Relaxed structures from a DFT study of interstitial H next to interstitial H in GaN (P63mc)

They can include metastable forms, forms that only their symmetry keeps from distorting, and reference structures, such as a clean host or a free molecule. Many lattices were held, and may come from another functional. Learned potentials proposed many of the starting structures, and made any amorphous part.

A supercell with the defect (36 Ga, 2 H and 36 N atoms), relaxed in r2SCAN:
74
Lattice="-7.9599 2.7574 5.1846 7.9599 -2.7574 5.1846 4.7759 8.2721 5.1846" pbc="T T T"
N -0.003 1.838 1.956
Ga -1.593 0.918 2.592
Ga 1.589 0.918 2.591
N 6.362 -1.841 4.542
N -1.596 0.917 4.54
N 1.589 0.919 4.544
N 4.773 0.918 4.542
N -3.181 3.671 4.543
N -0.001 3.678 4.544
N 3.184 3.676 4.545
Ga 4.774 -0.918 5.184
Ga -3.185 1.833 5.184
Ga -0.007 1.836 5.179
Ga 3.182 1.835 5.181
Ga 6.35 1.847 5.201
Ga -1.594 4.599 5.173
Ga 1.591 4.6 5.18
Ga 4.775 4.597 5.176
Ga 3.183 7.352 5.185
N 4.776 -0.924 7.136
N -3.189 1.838 7.136
N -0.021 1.828 7.122
N 3.201 1.826 7.123
N 6.366 1.843 7.15
N -4.781 4.595 7.141
N -1.618 4.61 7.125
N 1.592 4.616 7.123
N 4.8 4.609 7.128
N 7.966 4.595 7.136
N 6.371 7.348 7.15
N 0 7.352 7.138
N 3.189 7.355 7.137
Ga -1.599 0.917 7.771
Ga 1.591 0.872 7.764
Ga 4.778 0.914 7.775
Ga 7.96 0.921 7.776
Ga -3.192 3.675 7.778
Ga -0.043 3.702 7.763
Ga 3.226 3.7 7.764
Ga 6.379 3.681 7.781
Ga 9.555 3.678 7.777
Ga -4.776 6.434 7.777
Ga -1.593 6.441 7.781
Ga 1.595 6.439 7.772
Ga 4.779 6.44 7.782
Ga 7.962 6.431 7.78
Ga 0.005 9.184 7.779
H 1.59 2.758 8.217
H 1.592 2.758 8.945
N 1.591 0.879 9.749
N -0.034 3.697 9.749
N 3.22 3.694 9.749
N 6.376 3.683 9.732
N 9.555 3.681 9.725
N -1.593 6.437 9.732
N 1.595 6.438 9.727
N 4.777 6.437 9.732
N 7.963 6.433 9.731
N -3.187 9.191 9.731
N 0.002 9.185 9.731
Ga -0.016 1.829 10.376
Ga 3.197 1.828 10.377
Ga 1.593 4.61 10.377
Ga 4.793 4.605 10.386
Ga 7.966 4.596 10.371
Ga 0.002 7.349 10.369
Ga 3.185 7.354 10.369
Ga 6.37 7.351 10.36
Ga -1.591 10.089 10.386
N 1.592 4.596 12.325
N 4.777 4.598 12.335
N 3.184 7.349 12.321
N 6.369 7.326 12.313
Ga 4.772 6.431 12.966

A supercell with the defect (36 Ga, 2 H and 36 N atoms), relaxed in HSE06:
74
Lattice="-7.9599 2.7574 5.1846 7.9599 -2.7574 5.1846 4.7759 8.2721 5.1846" pbc="T T T"
N -0.003 1.838 1.956
Ga -1.593 0.918 2.592
Ga 1.59 0.918 2.591
N 6.362 -1.841 4.543
N -1.596 0.917 4.541
N 1.589 0.919 4.545
N 4.774 0.918 4.543
N -3.181 3.671 4.544
N -0.001 3.678 4.545
N 3.184 3.676 4.546
Ga 4.774 -0.919 5.183
Ga -3.185 1.833 5.183
Ga -0.007 1.836 5.179
Ga 3.183 1.835 5.18
Ga 6.351 1.846 5.199
Ga -1.594 4.599 5.173
Ga 1.591 4.6 5.18
Ga 4.775 4.597 5.176
Ga 3.184 7.352 5.184
N 4.776 -0.924 7.137
N -3.189 1.838 7.137
N -0.02 1.828 7.123
N 3.2 1.827 7.124
N -4.781 4.595 7.141
N -1.617 4.61 7.127
N 1.592 4.616 7.123
N 4.799 4.609 7.13
N 7.965 4.595 7.137
N 6.371 7.349 7.15
N 0 7.352 7.139
N 3.189 7.355 7.137
N 6.366 1.843 7.15
Ga -1.598 0.917 7.771
Ga 1.59 0.872 7.764
Ga 4.778 0.915 7.774
Ga 7.959 0.921 7.775
Ga -3.192 3.675 7.777
Ga -0.043 3.702 7.762
Ga 3.227 3.7 7.763
Ga 6.378 3.681 7.781
Ga 9.555 3.678 7.776
Ga -4.776 6.434 7.776
Ga -1.593 6.441 7.781
Ga 1.595 6.438 7.771
Ga 4.779 6.44 7.781
Ga 7.962 6.431 7.779
Ga 0.005 9.184 7.778
H 1.591 2.758 8.215
H 1.591 2.757 8.946
N 1.591 0.881 9.749
N -0.032 3.696 9.749
N 3.218 3.694 9.749
N 6.375 3.682 9.733
N 9.554 3.681 9.726
N -1.593 6.437 9.733
N 1.595 6.438 9.728
N 4.777 6.437 9.732
N 7.962 6.433 9.731
N -3.186 9.191 9.732
N 0.002 9.185 9.732
Ga -0.016 1.829 10.375
Ga 3.197 1.828 10.377
Ga 1.593 4.611 10.376
Ga 4.792 4.605 10.385
Ga 7.966 4.596 10.37
Ga 0.001 7.35 10.369
Ga 3.186 7.354 10.368
Ga 6.37 7.351 10.36
Ga -1.591 10.091 10.384
N 1.592 4.596 12.326
N 4.777 4.597 12.335
N 3.184 7.349 12.321
N 6.369 7.327 12.314
Ga 4.772 6.431 12.965

A supercell with the defect (36 Ga, 2 H and 36 N atoms), relaxed in PBEsol:
74
Lattice="-7.9599 2.7574 5.1846 7.9599 -2.7574 5.1846 4.7759 8.2721 5.1846" pbc="T T T"
N -0.003 1.838 1.954
Ga -1.593 0.918 2.592
Ga 1.59 0.919 2.591
N 6.361 -1.841 4.541
N -1.596 0.917 4.54
N 1.589 0.919 4.544
N 4.773 0.918 4.541
N -3.181 3.671 4.543
N -0.001 3.678 4.543
N 3.184 3.676 4.544
Ga 4.774 -0.919 5.184
Ga -3.185 1.833 5.184
Ga -0.007 1.836 5.179
Ga 3.182 1.835 5.181
Ga 6.349 1.847 5.201
Ga -1.594 4.599 5.174
Ga 1.591 4.599 5.18
Ga 4.775 4.597 5.176
Ga 3.183 7.351 5.184
N 4.777 -0.924 7.136
N -3.19 1.838 7.136
N -0.021 1.828 7.122
N 3.201 1.826 7.123
N 6.366 1.843 7.15
N -4.781 4.596 7.139
N -1.618 4.61 7.125
N 1.592 4.616 7.123
N 4.8 4.609 7.128
N 7.966 4.595 7.136
N 6.371 7.348 7.15
N 0 7.352 7.138
N 3.189 7.355 7.136
Ga -1.599 0.917 7.771
Ga 1.59 0.872 7.764
Ga 4.778 0.915 7.775
Ga 7.96 0.921 7.775
Ga -3.192 3.675 7.778
Ga -0.043 3.702 7.763
Ga 3.227 3.7 7.764
Ga 6.379 3.681 7.782
Ga 9.555 3.678 7.777
Ga -4.775 6.434 7.776
Ga -1.592 6.441 7.782
Ga 1.596 6.439 7.772
Ga 4.779 6.441 7.782
Ga 7.963 6.431 7.78
Ga 0.005 9.184 7.779
H 1.591 2.759 8.214
H 1.591 2.757 8.97
N 1.591 0.878 9.748
N -0.034 3.697 9.748
N 3.22 3.695 9.748
N 6.376 3.683 9.732
N 9.555 3.681 9.724
N -1.593 6.437 9.732
N 1.595 6.438 9.726
N 4.777 6.437 9.732
N 7.963 6.433 9.73
N -3.187 9.191 9.731
N 0.002 9.184 9.731
Ga -0.016 1.829 10.374
Ga 3.196 1.828 10.376
Ga 1.593 4.61 10.375
Ga 4.793 4.605 10.387
Ga 7.966 4.595 10.371
Ga 0.002 7.349 10.369
Ga 3.185 7.354 10.368
Ga 6.37 7.351 10.36
Ga -1.591 10.088 10.386
N 1.592 4.596 12.324
N 4.777 4.598 12.335
N 3.184 7.349 12.32
N 6.369 7.326 12.312
Ga 4.772 6.432 12.966

A supercell with the defect (36 Ga, 2 H and 36 N atoms), relaxed in RPBE:
74
Lattice="-7.9599 2.7574 5.1846 7.9599 -2.7574 5.1846 4.7759 8.2721 5.1846" pbc="T T T"
N -0.003 1.839 1.954
Ga -1.593 0.918 2.591
Ga 1.589 0.919 2.59
N 6.361 -1.841 4.541
N -1.596 0.917 4.54
N 1.589 0.919 4.544
N 4.772 0.919 4.541
N -3.182 3.67 4.543
N -0.001 3.678 4.543
N 3.183 3.676 4.544
Ga 4.774 -0.918 5.184
Ga -3.185 1.833 5.184
Ga -0.007 1.836 5.18
Ga 3.181 1.836 5.181
Ga 6.347 1.848 5.202
Ga -1.595 4.599 5.172
Ga 1.591 4.599 5.18
Ga 4.775 4.597 5.175
Ga 3.184 7.352 5.184
N 4.777 -0.924 7.136
N -3.189 1.839 7.136
N -0.02 1.829 7.124
N 3.199 1.827 7.124
N -4.782 4.596 7.139
N -1.621 4.612 7.124
N 1.592 4.614 7.124
N 4.802 4.611 7.127
N 7.967 4.595 7.136
N 0.001 7.351 7.138
N 3.189 7.355 7.136
N 6.365 1.844 7.151
N 6.372 7.348 7.151
Ga -1.598 0.917 7.771
Ga 1.59 0.868 7.763
Ga 4.777 0.915 7.775
Ga 7.959 0.921 7.775
Ga -3.194 3.675 7.777
Ga -0.047 3.704 7.762
Ga 3.23 3.702 7.763
Ga 6.38 3.682 7.782
Ga 9.556 3.677 7.776
Ga -4.776 6.434 7.776
Ga -1.592 6.442 7.782
Ga 1.596 6.438 7.772
Ga 4.779 6.441 7.782
Ga 7.964 6.431 7.78
Ga 0.006 9.184 7.779
H 1.591 2.759 8.23
H 1.591 2.757 8.965
N 1.591 0.875 9.749
N -0.037 3.698 9.748
N 3.223 3.696 9.748
N 6.376 3.683 9.732
N 9.555 3.68 9.724
N -1.593 6.437 9.732
N 1.595 6.437 9.726
N 4.777 6.438 9.731
N 7.963 6.432 9.73
N -3.187 9.191 9.731
N 0.002 9.183 9.731
Ga -0.015 1.829 10.373
Ga 3.195 1.828 10.374
Ga 1.593 4.609 10.374
Ga 4.795 4.606 10.388
Ga 7.967 4.595 10.371
Ga 0.002 7.348 10.369
Ga 3.185 7.354 10.368
Ga 6.37 7.351 10.359
Ga -1.591 10.086 10.387
N 1.592 4.596 12.324
N 4.777 4.598 12.336
N 3.184 7.35 12.32
N 6.37 7.323 12.311
Ga 4.772 6.432 12.966
